Relaxed surfaces of Ta3Se6Hg2 (P-3m1)

Miller indices refer to the conventional cell with roughly a = 3.5 Å, c = 24.5 Å. A slab's termination, or an adsorbate's site, needn't be the most stable one. Unless it was free, the lattice is the bulk crystal's, which may come from another functional.

A (0001) slab (8 Hg, 24 Se and 12 Ta atoms), relaxed in r2SCAN+rVV10 with the first 20 atoms held:
44
Lattice="3.4542 0 0 0 11.9655 0 0 0 36.3088" pbc="T T F"
Se 1.727 1.035 13.793
Se 0 4.025 13.785
Se 1.727 7.018 13.793
Se 0 10.007 13.785
Ta 0 0.031 15.448
Ta 1.727 3.031 15.45
Ta 0 6.013 15.448
Ta 1.727 9.014 15.45
Se 1.727 1.034 17.109
Se 0 4.027 17.121
Se 1.727 7.017 17.109
Se 0 10.01 17.121
Hg 0 2.046 20.003
Hg 1.727 5.061 20.016
Hg 0 8.029 20.003
Hg 1.727 11.044 20.016
Hg 1.727 1.053 22.641
Hg 0 4.021 22.628
Hg 1.727 7.036 22.641
Hg 0 10.004 22.628
Se 1.727 1.036 7.454
Se 0 4.027 7.454
Se 1.727 7.019 7.454
Se 0 10.01 7.454
Ta 0 0.038 9.106
Ta 1.727 3.029 9.106
Ta 0 6.021 9.106
Ta 1.727 9.012 9.106
Se 0 2.031 10.746
Se 1.727 5.023 10.746
Se 0 8.014 10.746
Se 1.727 11.005 10.746
Se 1.727 5.04 25.54
Se 1.727 11.023 25.54
Se 0 2.05 25.553
Se 0 8.032 25.553
Ta 0 0.053 27.213
Ta 1.727 3.056 27.214
Ta 0 6.035 27.213
Ta 1.727 9.039 27.214
Se 0 2.049 28.872
Se 1.727 5.042 28.883
Se 0 8.031 28.872
Se 1.727 11.024 28.883

A (0001) slab (8 Hg, 24 Se and 12 Ta atoms), relaxed in r2SCAN+rVV10 with the first 24 atoms held:
44
Lattice="3.4542 0 0 0 11.9655 0 0 0 36.4684" pbc="T T F"
Se 0 2.028 12.97
Se 1.727 5.02 12.981
Se 0 8.01 12.97
Se 1.727 11.003 12.981
Ta 0 0.041 14.643
Ta 1.727 3.024 14.641
Ta 0 6.024 14.643
Ta 1.727 9.007 14.641
Se 0 2.03 16.306
Se 1.727 5.02 16.297
Se 0 8.013 16.306
Se 1.727 11.003 16.297
Se 1.727 1.033 19.348
Se 0 4.024 19.348
Se 1.727 7.016 19.348
Se 0 10.007 19.348
Ta 0 0.036 20.994
Ta 1.727 3.027 20.994
Ta 0 6.019 20.994
Ta 1.727 9.01 20.994
Se 0 2.031 22.641
Se 1.727 5.022 22.64
Se 0 8.013 22.641
Se 1.727 11.005 22.64
Hg 1.727 5.019 7.442
Hg 1.727 11.001 7.442
Hg 0 2.029 7.47
Hg 0 8.012 7.47
Hg 1.727 1.02 10.105
Hg 0 4.029 10.099
Hg 1.727 7.003 10.105
Hg 0 10.011 10.099
Se 1.727 1.031 25.709
Se 0 4.022 25.698
Se 1.727 7.014 25.709
Se 0 10.005 25.698
Ta 0 0.026 27.365
Ta 1.727 3.027 27.365
Ta 0 6.008 27.365
Ta 1.727 9.01 27.365
Se 1.727 1.031 29.025
Se 0 4.022 29.036
Se 1.727 7.014 29.025
Se 0 10.005 29.036
